Relaxed structures from a DFT study of Mn on Ga's site at the Ga core of the 30° Shockley partial in GaAs (F-43m)

They can include metastable forms and reference structures, such as a clean host or a free molecule. Learned potentials proposed many of the starting structures, and made any amorphous part.

The defect in the dipole's cell (As288Ga287Mn, net moment 4 μB), relaxed in r2SCAN:
576
Lattice="21.4436 -19.6645 0.9696 20.3312 19.6645 -0.8532 0 0 16.0337" pbc="T T T"
As 12.495 9.416 -0.373
Ga 28.723 10.222 -0.283
As 17.196 6.135 -0.19
As 24.151 6.12 -0.153
Ga 19.517 6.942 -0.155
Ga 26.457 6.934 -0.203
As 19.491 9.395 -0.168
As 26.426 9.386 -0.208
Ga 14.831 10.222 -0.243
Ga 21.807 10.207 -0.159
As 14.86 12.683 -0.23
Ga 17.261 3.683 -0.123
Ga 24.218 3.667 -0.1
As 21.808 12.661 -0.123
Ga 17.192 13.491 -0.135
Ga 24.117 13.477 -0.149
As 24.142 15.932 -0.073
As 17.264 15.946 -0.04
Ga 19.591 16.777 -0.019
As 12.97 -0.456 0.141
Ga 15.215 0.415 0.05
Ga 26.852 -2.862 0.224
As 31.599 -3.566 0.31
Ga 12.988 -2.918 0.288
Ga 10.73 -6.307 0.473
Ga 31.601 -6.037 0.454
As 10.759 -3.897 0.479
As 8.393 -7.009 0.599
Ga 6.103 -2.9 0.723
Mn 33.961 -2.798 0.859
As 6.143 -0.426 0.862
Ga 3.906 0.445 0.97
As 41.229 -0.424 1.108
Ga 38.938 0.409 1.173
As 4.223 2.887 1.207
Ga 6.584 3.692 1.268
As 34.179 -0.376 1.408
As 6.64 6.15 1.367
Ga 34.486 3.744 1.525
As 34.527 6.187 1.548
Ga 8.985 6.941 1.55
Ga 11.332 10.282 1.598
As 11.428 2.812 1.68
As 32.188 2.996 1.686
As 13.689 6.136 1.713
Ga 29.907 6.993 1.678
As 29.891 9.433 1.698
As 9.585 -0.621 1.766
Ga 13.743 3.679 1.793
As 27.621 6.132 1.792
Ga 16.018 6.95 1.798
As 16.003 9.408 1.774
As 22.963 9.388 1.841
Ga 18.329 10.215 1.833
Ga 25.272 10.2 1.805
As 25.265 12.652 1.837
As 18.433 2.857 1.905
As 25.381 2.853 1.908
Ga 20.746 3.67 1.916
Ga 27.679 3.675 1.852
As 20.681 6.122 1.857
Ga 22.994 6.935 1.851
As 18.345 12.67 1.871
Ga 20.664 13.489 1.893
As 23.217 -0.422 2.043
As 30.048 -0.403 1.956
Ga 25.519 0.399 2.004
As 20.717 15.944 1.98
Ga 23.032 16.775 1.961
As 16.277 -0.415 2.111
Ga 11.767 0.398 2.074
Ga 18.575 0.408 2.065
As 18.732 -16.79 2.222
Ga 21.044 -15.957 2.183
As 21.039 -3.687 2.186
Ga 16.408 -2.868 2.215
Ga 23.351 -2.873 2.186
As 21.107 -13.503 2.257
Ga 16.498 -12.672 2.32
Ga 23.427 -12.684 2.263
As 16.502 -10.221 2.34
As 23.449 -10.227 2.288
Ga 18.81 -9.407 2.293
Ga 25.774 -9.413 2.328
As 18.788 -6.955 2.274
As 25.766 -6.956 2.298
Ga 21.099 -6.14 2.254
As 14.116 -3.705 2.307
As 28.045 -3.676 2.272
Ga 30.373 -2.825 2.265
Ga 14.156 -6.16 2.354
Ga 28.093 -6.131 2.363
Ga 9.558 -3.01 2.41
Ga 32.169 0.661 2.417
As 30.454 -10.246 2.473
Ga 11.876 -9.444 2.472
As 11.862 -7 2.499
As 32.792 -6.899 2.5
Ga 7.236 -6.202 2.618
Ga 35.133 -6.094 2.708
As 7.254 -3.757 2.672
Ga 7.497 0.417 2.748
As 35.256 -3.61 2.834
Ga 37.598 -2.873 2.963
As 2.838 -0.424 2.98
Ga 0.555 0.423 3.043
As 37.802 -0.418 3.171
Ga 35.528 0.417 3.303
As 7.798 2.831 3.26
As 35.625 2.891 3.492
Ga 10.171 3.593 3.606
As 10.166 6.08 3.588
Ga 33.378 6.987 3.572
As 12.493 9.422 3.632
Ga 31.08 3.846 3.702
As 31.05 6.261 3.687
Ga 12.493 6.943 3.689
Ga 28.737 10.222 3.723
As 14.926 2.856 3.84
As 28.839 2.859 3.845
As 17.19 6.128 3.818
Ga 26.465 6.945 3.802
As 19.492 9.394 3.839
As 26.433 9.397 3.799
Ga 14.823 10.243 3.754
Ga 21.81 10.209 3.849
As 14.842 12.717 3.773
As 21.917 2.852 3.93
Ga 17.253 3.673 3.889
Ga 24.22 3.668 3.906
As 24.16 6.122 3.853
Ga 19.514 6.939 3.854
As 21.821 12.666 3.884
Ga 17.184 13.495 3.874
Ga 24.134 13.487 3.859
As 24.186 15.947 3.934
Ga 22.061 0.401 4.038
Ga 28.911 0.377 3.977
As 17.265 15.949 3.995
Ga 19.585 16.779 4.007
As 19.766 -0.419 4.059
As 26.625 -0.423 4.053
Ga 15.056 0.411 4.084
As 22.187 -16.78 4.181
Ga 17.591 -15.953 4.247
Ga 24.515 -15.95 4.188
As 17.576 -3.691 4.216
As 24.528 -3.692 4.213
Ga 19.877 -2.87 4.181
Ga 26.847 -2.867 4.242
As 12.732 -0.435 4.197
As 17.644 -13.497 4.309
As 24.587 -13.495 4.27
Ga 19.954 -12.679 4.27
Ga 26.919 -12.68 4.33
As 19.967 -10.224 4.295
As 26.954 -10.219 4.346
Ga 22.283 -9.409 4.289
As 15.327 -6.965 4.343
As 22.265 -6.955 4.268
Ga 17.63 -6.143 4.28
Ga 24.586 -6.144 4.288
Ga 12.941 -2.885 4.3
As 13.049 -10.242 4.444
Ga 15.349 -9.414 4.356
Ga 29.288 -9.397 4.45
As 29.304 -6.924 4.394
As 31.672 -3.567 4.366
Ga 10.672 -6.144 4.49
Ga 31.636 -6.049 4.478
As 10.638 -3.663 4.502
As 8.385 -6.994 4.607
Ga 6.173 -2.901 4.725
Ga 34.058 -2.823 4.84
As 6.42 -0.437 4.82
Ga 4.094 0.418 4.942
Ga 32.248 0.659 4.894
As 41.166 -0.422 5.14
Ga 38.882 0.424 5.22
As 4.251 2.875 5.206
As 34.377 -0.415 5.309
Ga 6.598 3.68 5.261
As 6.649 6.142 5.363
Ga 34.509 3.765 5.515
As 34.535 6.202 5.56
Ga 8.988 6.936 5.552
Ga 11.329 10.266 5.612
As 11.385 2.788 5.711
As 32.226 2.986 5.656
As 13.676 6.12 5.724
Ga 29.902 7.003 5.718
As 29.89 9.44 5.719
Ga 13.723 3.655 5.809
Ga 27.67 3.681 5.831
As 27.617 6.137 5.802
Ga 16.007 6.945 5.801
As 15.995 9.408 5.771
As 22.962 9.385 5.848
Ga 18.326 10.21 5.838
Ga 25.271 10.196 5.815
As 18.438 2.856 5.909
As 25.374 2.854 5.918
Ga 20.75 3.67 5.922
As 20.683 6.122 5.863
Ga 22.995 6.933 5.856
As 25.26 12.646 5.851
As 18.345 12.666 5.873
Ga 20.666 13.486 5.895
As 30.233 -0.351 5.952
Ga 18.593 0.407 6.035
Ga 25.482 0.4 6.044
As 20.731 15.942 5.985
Ga 23.043 16.781 5.958
As 16.301 -0.421 6.057
As 23.191 -0.424 6.07
As 18.724 -16.78 6.238
Ga 21.039 -15.952 6.197
As 21.038 -3.687 6.201
Ga 16.409 -2.873 6.207
Ga 23.349 -2.874 6.197
As 21.105 -13.497 6.267
Ga 16.506 -12.664 6.329
Ga 23.425 -12.674 6.273
As 23.452 -10.219 6.297
Ga 18.813 -9.403 6.305
Ga 25.779 -9.404 6.338
As 18.787 -6.952 6.288
As 25.777 -6.946 6.307
Ga 14.161 -6.163 6.348
Ga 21.099 -6.139 6.266
As 14.118 -3.71 6.285
As 28.079 -3.657 6.274
Ga 30.41 -2.785 6.294
Ga 11.626 0.386 6.271
As 16.505 -10.215 6.354
Ga 11.876 -9.446 6.448
As 11.865 -7.005 6.441
Ga 28.107 -6.118 6.371
As 30.452 -10.252 6.48
As 32.791 -6.923 6.527
Ga 7.23 -6.215 6.637
Ga 9.525 -3.009 6.628
As 7.228 -3.774 6.718
Ga 35.13 -6.137 6.757
As 35.182 -3.679 6.876
As 2.878 -0.416 6.92
Ga 37.533 -2.872 6.965
Ga 0.589 0.423 7.002
Ga 7.352 0.436 6.95
As 37.712 -0.413 7.214
As 9.518 -0.615 7.257
As 7.759 2.855 7.289
Ga 35.416 0.447 7.364
As 35.603 2.904 7.503
Ga 10.148 3.607 7.628
As 10.155 6.086 7.6
Ga 33.37 6.996 7.583
As 12.494 9.411 7.644
Ga 31.082 3.73 7.691
As 31.068 6.182 7.688
Ga 12.489 6.938 7.7
Ga 28.724 10.221 7.736
As 14.947 2.854 7.846
As 28.811 2.884 7.844
As 17.195 6.134 7.819
Ga 26.457 6.935 7.814
As 19.491 9.394 7.846
As 26.427 9.386 7.809
Ga 14.829 10.218 7.769
As 14.857 12.679 7.791
Ga 28.996 0.438 7.917
As 21.911 2.85 7.941
Ga 17.261 3.683 7.89
Ga 24.217 3.669 7.917
As 24.151 6.121 7.863
Ga 19.517 6.941 7.859
Ga 21.807 10.205 7.856
As 21.809 12.66 7.893
Ga 17.189 13.488 7.879
Ga 24.118 13.476 7.868
As 24.145 15.931 7.947
As 26.696 -0.411 8.03
As 17.255 15.944 7.978
Ga 19.586 16.778 8.004
As 19.721 -0.416 8.077
Ga 15.214 0.415 8.066
Ga 22.023 0.398 8.056
As 22.197 -16.782 8.182
Ga 24.525 -15.953 8.187
As 17.557 -3.686 8.226
As 24.541 -3.684 8.217
Ga 19.861 -2.867 8.189
Ga 26.863 -2.859 8.241
As 12.97 -0.456 8.157
Ga 17.581 -15.956 8.263
As 17.64 -13.5 8.32
As 24.59 -13.498 8.27
Ga 19.951 -12.681 8.281
Ga 26.923 -12.692 8.332
As 19.969 -10.225 8.304
Ga 22.285 -9.408 8.298
As 22.271 -6.954 8.275
Ga 17.618 -6.14 8.29
Ga 24.592 -6.139 8.294
Ga 12.988 -2.918 8.305
As 26.953 -10.229 8.353
Ga 15.337 -9.412 8.367
As 15.311 -6.96 8.355
As 29.295 -6.933 8.406
As 31.642 -3.583 8.397
As 13.028 -10.22 8.456
Ga 29.285 -9.407 8.459
Ga 10.731 -6.308 8.491
Ga 31.625 -6.064 8.497
As 10.759 -3.898 8.496
As 8.394 -7.009 8.616
Ga 6.106 -2.901 8.741
Ga 33.997 -2.809 8.878
As 6.143 -0.426 8.88
Ga 3.906 0.444 8.99
As 41.227 -0.423 9.124
Ga 38.936 0.41 9.192
As 4.221 2.886 9.226
As 34.167 -0.372 9.321
Ga 6.582 3.689 9.285
As 6.637 6.145 9.384
Ga 34.487 3.742 9.543
As 34.526 6.185 9.566
Ga 8.982 6.932 9.568
Ga 11.328 10.256 9.622
As 11.427 2.81 9.697
As 32.189 2.988 9.704
As 13.689 6.132 9.73
Ga 29.907 6.993 9.699
As 29.891 9.433 9.718
As 9.585 -0.622 9.783
Ga 13.743 3.676 9.809
As 27.62 6.133 9.81
Ga 16.02 6.941 9.81
As 16.006 9.394 9.782
Ga 18.329 10.211 9.847
Ga 25.272 10.2 9.822
As 18.431 2.858 9.921
As 25.379 2.854 9.925
Ga 20.745 3.67 9.932
Ga 27.676 3.677 9.869
As 20.679 6.123 9.874
Ga 22.992 6.934 9.868
As 22.962 9.387 9.858
As 18.345 12.666 9.883
As 25.265 12.651 9.853
Ga 20.664 13.486 9.907
As 30.041 -0.409 9.973
Ga 25.514 0.401 10.021
As 20.714 15.941 9.998
Ga 23.029 16.774 9.978
As 16.276 -0.415 10.127
As 23.213 -0.421 10.058
Ga 11.767 0.397 10.091
Ga 18.574 0.409 10.081
As 18.731 -16.791 10.24
Ga 21.042 -15.959 10.202
As 21.036 -3.687 10.2
Ga 16.408 -2.868 10.232
Ga 23.346 -2.873 10.196
As 21.106 -13.504 10.274
Ga 16.497 -12.672 10.339
Ga 23.426 -12.685 10.28
As 23.449 -10.229 10.305
Ga 18.809 -9.407 10.31
Ga 25.773 -9.414 10.345
As 18.787 -6.955 10.29
As 25.765 -6.958 10.315
Ga 21.098 -6.14 10.269
As 14.116 -3.705 10.325
As 28.048 -3.679 10.288
Ga 30.372 -2.824 10.326
As 16.501 -10.222 10.358
Ga 14.156 -6.16 10.372
Ga 28.091 -6.135 10.383
Ga 9.56 -3.011 10.428
Ga 32.17 0.647 10.408
As 30.449 -10.257 10.492
Ga 11.876 -9.444 10.493
As 11.862 -7.001 10.518
As 32.792 -6.934 10.536
Ga 7.236 -6.202 10.635
As 7.255 -3.758 10.69
Ga 35.136 -6.154 10.755
Ga 7.497 0.415 10.766
As 35.187 -3.697 10.861
Ga 37.544 -2.897 10.963
As 2.834 -0.425 10.998
Ga 0.549 0.418 11.062
As 37.79 -0.444 11.177
Ga 35.506 0.352 11.294
As 7.797 2.828 11.277
As 35.614 2.844 11.497
Ga 10.17 3.588 11.623
As 10.163 6.073 11.606
Ga 33.379 6.978 11.592
Ga 31.08 3.837 11.716
As 31.049 6.253 11.706
Ga 12.492 6.932 11.708
As 12.494 9.405 11.654
Ga 28.736 10.222 11.741
As 17.189 6.127 11.835
Ga 26.464 6.946 11.819
As 26.432 9.397 11.816
Ga 14.832 10.204 11.773
As 14.86 12.656 11.787
As 14.926 2.856 11.858
As 21.915 2.852 11.947
As 28.835 2.858 11.86
Ga 17.253 3.673 11.906
Ga 24.218 3.669 11.924
As 24.158 6.123 11.87
Ga 19.512 6.938 11.87
As 19.491 9.393 11.856
Ga 21.809 10.209 11.866
As 21.82 12.665 11.9
Ga 17.184 13.482 11.89
Ga 24.133 13.486 11.875
As 24.186 15.945 11.949
Ga 28.905 0.377 11.995
As 17.238 15.936 11.996
Ga 19.564 16.771 12.016
As 19.764 -0.418 12.076
As 26.618 -0.425 12.066
Ga 15.057 0.411 12.101
Ga 22.059 0.401 12.055
As 22.183 -16.785 12.2
Ga 24.512 -15.953 12.206
As 17.575 -3.692 12.232
As 24.512 -3.696 12.222
Ga 19.876 -2.87 12.197
Ga 26.824 -2.871 12.247
As 12.733 -0.435 12.215
Ga 17.575 -15.972 12.264
As 17.637 -13.512 12.325
As 24.583 -13.499 12.288
Ga 19.947 -12.688 12.286
Ga 26.915 -12.685 12.347
As 19.962 -10.231 12.311
Ga 22.278 -9.414 12.305
As 22.26 -6.96 12.283
Ga 17.63 -6.144 12.296
Ga 24.579 -6.149 12.302
Ga 12.941 -2.884 12.318
As 26.948 -10.225 12.363
Ga 15.348 -9.416 12.374
As 15.327 -6.967 12.36
As 29.294 -6.935 12.413
As 31.647 -3.587 12.406
As 13.05 -10.249 12.464
Ga 29.282 -9.406 12.468
Ga 10.672 -6.143 12.508
Ga 31.627 -6.068 12.502
As 10.639 -3.663 12.52
As 8.385 -6.994 12.625
Ga 6.173 -2.902 12.741
As 6.418 -0.438 12.837
Ga 34.036 -2.875 12.891
Ga 32.248 0.625 12.894
Ga 4.092 0.416 12.959
As 41.152 -0.429 13.155
Ga 38.86 0.404 13.236
As 4.25 2.873 13.223
As 34.372 -0.457 13.324
Ga 6.597 3.678 13.278
As 6.646 6.139 13.38
Ga 34.505 3.728 13.524
As 34.535 6.175 13.577
Ga 8.986 6.932 13.569
Ga 11.325 10.26 13.628
As 11.386 2.787 13.729
As 32.221 2.957 13.667
As 13.677 6.117 13.744
Ga 29.902 7.001 13.733
As 29.889 9.438 13.736
Ga 13.723 3.653 13.828
Ga 27.668 3.681 13.847
As 27.616 6.136 13.818
Ga 16.01 6.938 13.824
As 15.999 9.396 13.797
Ga 25.27 10.196 13.832
As 18.438 2.857 13.928
As 25.373 2.852 13.935
Ga 20.749 3.67 13.94
As 20.682 6.122 13.881
Ga 22.994 6.933 13.873
As 22.961 9.386 13.866
Ga 18.326 10.208 13.857
As 25.259 12.646 13.868
As 18.346 12.664 13.891
Ga 20.666 13.485 13.912
As 30.223 -0.368 13.959
As 20.725 15.941 13.993
Ga 23.038 16.781 13.97
As 16.302 -0.421 14.074
As 23.19 -0.425 14.087
Ga 18.593 0.408 14.054
Ga 25.481 0.398 14.061
Ga 21.027 -15.96 14.214
As 21.034 -3.689 14.217
Ga 16.41 -2.874 14.225
Ga 23.345 -2.875 14.213
As 18.711 -16.797 14.254
As 21.098 -13.505 14.284
Ga 16.501 -12.675 14.345
Ga 23.418 -12.68 14.29
As 23.445 -10.225 14.313
Ga 18.809 -9.409 14.322
As 18.784 -6.956 14.305
As 25.764 -6.954 14.322
Ga 21.096 -6.142 14.283
As 14.119 -3.71 14.303
As 28.03 -3.669 14.275
Ga 30.344 -2.81 14.311
Ga 11.626 0.386 14.288
As 16.501 -10.224 14.37
Ga 25.771 -9.411 14.355
Ga 14.161 -6.164 14.365
Ga 28.091 -6.127 14.385
As 30.449 -10.259 14.498
Ga 11.876 -9.448 14.465
As 11.865 -7.006 14.458
As 32.79 -6.933 14.544
Ga 9.525 -3.009 14.644
Ga 7.229 -6.214 14.654
Ga 35.146 -6.173 14.742
As 7.227 -3.774 14.735
As 35.166 -3.744 14.909
As 2.874 -0.417 14.936
Ga 37.505 -2.911 14.981
Ga 0.583 0.419 15.016
Ga 7.352 0.436 14.966
As 37.707 -0.443 15.238
As 9.517 -0.615 15.273
As 7.76 2.856 15.305
Ga 35.407 0.387 15.404
As 35.589 2.868 15.528
Ga 10.149 3.608 15.645
As 10.156 6.088 15.617
Ga 33.371 6.988 15.594
Ga 31.082 3.723 15.7
As 31.069 6.176 15.702
Ga 12.489 6.942 15.717
Ga 29.002 0.437 15.931
As 14.948 2.854 15.865
As 28.811 2.881 15.858
As 26.699 -0.412 16.046
As 21.912 2.849 15.958
As 19.722 -0.417 16.094
Ga 22.024 0.397 16.074
As 22.194 -16.785 16.197
Ga 24.522 -15.955 16.203
As 17.559 -3.687 16.244
As 24.532 -3.687 16.235
Ga 19.863 -2.868 16.208
Ga 17.568 -15.975 16.28
As 17.633 -13.513 16.337
As 24.587 -13.501 16.286
Ga 19.945 -12.689 16.298
Ga 26.921 -12.695 16.349
As 19.965 -10.232 16.32
Ga 22.281 -9.412 16.316
As 22.267 -6.957 16.293
Ga 17.618 -6.141 16.307
Ga 24.588 -6.142 16.312
As 26.948 -10.232 16.369
Ga 15.337 -9.415 16.382
As 15.311 -6.962 16.371
As 29.284 -6.939 16.417
As 13.028 -10.225 16.47
Ga 29.28 -9.409 16.473
